Relaxed structures from a DFT study of these cases:
- Mg in place of one Ru atom in the top plane of the Ru(0001) surface
- Mg in place of one Ru atom 2.1 Å below the Ru(0001) surface
- Mg in place of one Ru atom 4.2 Å below the Ru(0001) surface

They can include metastable forms, forms that only their symmetry keeps from distorting, and reference structures, such as a clean host or a free molecule. Many lattices were held, and may come from another functional. Learned potentials proposed many of the starting structures, and made any amorphous part.

A slab (1 Mg and 53 Ru atoms), relaxed in rev-vdW-DF2 with the first 18 atoms held:
54
Lattice="8.127 0 0 -4.0635 7.0382 0 0 0 24.2" pbc="T T F"
Ru 0 1.564 5.5
Ru 2.709 1.564 5.5
Ru 5.418 1.564 5.5
Ru -1.355 3.91 5.5
Ru 1.354 3.91 5.5
Ru 4.064 3.91 5.5
Ru -2.709 6.256 5.5
Ru 0 6.256 5.5
Ru 2.709 6.256 5.5
Ru 1.355 0.782 7.637
Ru 4.064 0.782 7.637
Ru 6.772 0.782 7.637
Ru 0 3.128 7.637
Ru 2.709 3.128 7.637
Ru 5.418 3.128 7.637
Ru -1.355 5.474 7.637
Ru 1.355 5.474 7.637
Ru 4.064 5.474 7.637
Ru 0.001 1.564 9.767
Ru 2.709 1.564 9.767
Ru 5.418 1.565 9.752
Ru -1.355 3.91 9.752
Ru 1.355 3.908 9.754
Ru 4.065 3.91 9.752
Ru -2.709 6.257 9.766
Ru -0.001 6.257 9.754
Ru 2.711 6.257 9.754
Ru 1.355 0.782 11.932
Ru 4.069 0.782 11.917
Ru 6.769 0.783 11.918
Ru -0.002 3.131 11.918
Ru 2.713 3.131 11.917
Ru 5.419 3.128 11.93
Ru -1.352 5.47 11.917
Ru 1.356 5.474 11.929
Ru 4.063 5.47 11.917
Ru 1.356 3.913 14.047
Ru 0.004 6.255 14.047
Ru 2.708 6.255 14.047
Ru 0.001 1.564 14.063
Ru 2.711 1.564 14.063
Ru 5.419 1.59 14.051
Ru -1.377 3.897 14.051
Ru 4.088 3.897 14.051
Ru -2.707 6.255 14.063
Ru 4.036 0.726 16.111
Ru 6.804 0.727 16.111
Ru 1.356 0.782 16.131
Ru 0.064 3.131 16.11
Ru 2.648 3.13 16.111
Ru -1.32 5.527 16.11
Ru 1.357 5.474 16.098
Ru 4.032 5.528 16.111
Mg 5.419 3.128 16.69

A slab (1 Mg and 53 Ru atoms), relaxed in rev-vdW-DF2 with the first 18 atoms held:
54
Lattice="8.127 0 0 -4.0635 7.0382 0 0 0 24.2" pbc="T T F"
Ru 0 1.564 5.5
Ru 2.709 1.564 5.5
Ru 5.418 1.564 5.5
Ru -1.355 3.91 5.5
Ru 1.354 3.91 5.5
Ru 4.064 3.91 5.5
Ru -2.709 6.256 5.5
Ru 0 6.256 5.5
Ru 2.709 6.256 5.5
Ru 1.355 0.782 7.637
Ru 4.064 0.782 7.637
Ru 6.772 0.782 7.637
Ru 0 3.128 7.637
Ru 2.709 3.128 7.637
Ru 5.418 3.128 7.637
Ru -1.355 5.474 7.637
Ru 1.355 5.474 7.637
Ru 4.064 5.474 7.637
Ru 0.005 1.565 9.747
Ru 2.704 1.566 9.747
Ru -1.351 3.913 9.747
Ru 4.06 3.913 9.747
Ru -0.001 6.251 9.747
Ru 2.71 6.251 9.747
Ru 5.418 1.564 9.784
Ru 1.354 3.91 9.763
Ru -2.709 6.256 9.752
Ru 1.354 0.782 11.928
Ru 4.047 0.773 11.884
Ru 6.789 0.773 11.884
Ru -0.006 3.125 11.927
Ru 2.715 3.125 11.927
Ru 5.418 3.147 11.884
Ru -1.355 5.474 11.928
Ru 1.354 5.481 11.927
Ru 4.063 5.474 11.928
Mg 5.418 1.564 14.044
Ru 0.033 1.567 14.079
Ru 2.676 1.567 14.078
Ru -1.336 3.938 14.078
Ru 1.355 3.91 14.069
Ru 4.044 3.938 14.078
Ru -0.015 6.226 14.078
Ru 2.723 6.226 14.079
Ru -2.709 6.256 14.083
Ru 1.354 0.791 16.144
Ru 0.014 3.137 16.123
Ru 2.694 3.137 16.123
Ru -1.348 5.47 16.144
Ru 1.354 5.457 16.123
Ru 4.055 5.47 16.144
Ru 4.04 0.769 16.151
Ru 6.796 0.769 16.151
Ru 5.417 3.155 16.151

A slab (1 Mg and 53 Ru atoms), relaxed in rev-vdW-DF2 with the first 18 atoms held:
54
Lattice="8.127 0 0 -4.0635 7.0382 0 0 0 24.2" pbc="T T F"
Ru 0 1.564 5.5
Ru 2.709 1.564 5.5
Ru 5.418 1.564 5.5
Ru -1.355 3.91 5.5
Ru 1.354 3.91 5.5
Ru 4.064 3.91 5.5
Ru -2.709 6.256 5.5
Ru 0 6.256 5.5
Ru 2.709 6.256 5.5
Ru 1.355 0.782 7.637
Ru 4.064 0.782 7.637
Ru 6.772 0.782 7.637
Ru 0 3.128 7.637
Ru 2.709 3.128 7.637
Ru 5.418 3.128 7.637
Ru -1.355 5.474 7.637
Ru 1.355 5.474 7.637
Ru 4.064 5.474 7.637
Ru 2.709 1.556 9.724
Ru 1.348 3.914 9.724
Ru 4.07 3.914 9.724
Ru 0.008 1.568 9.758
Ru 5.41 1.568 9.758
Ru -1.354 3.91 9.761
Ru 2.709 6.247 9.758
Ru -2.708 6.255 9.761
Ru 0 6.255 9.761
Ru 1.33 0.744 11.941
Ru 4.089 0.745 11.941
Ru 6.773 0.781 11.935
Ru -0.044 3.123 11.94
Mg 2.709 3.127 11.918
Ru 5.463 3.123 11.941
Ru -1.353 5.473 11.95
Ru 1.336 5.513 11.94
Ru 4.083 5.513 11.94
Ru 0.003 1.564 14.081
Ru 2.71 1.568 14.13
Ru 5.417 1.563 14.081
Ru -1.353 3.909 14.091
Ru 1.36 3.906 14.13
Ru 4.06 3.906 14.13
Ru -2.707 6.253 14.091
Ru 0 6.253 14.091
Ru 2.71 6.252 14.081
Ru 6.774 0.78 16.136
Ru -1.353 5.472 16.144
Ru 1.357 0.776 16.153
Ru 4.064 0.776 16.152
Ru -0.002 3.129 16.153
Ru 2.71 3.126 16.156
Ru 5.422 3.128 16.152
Ru 1.352 5.474 16.153
Ru 4.068 5.473 16.152
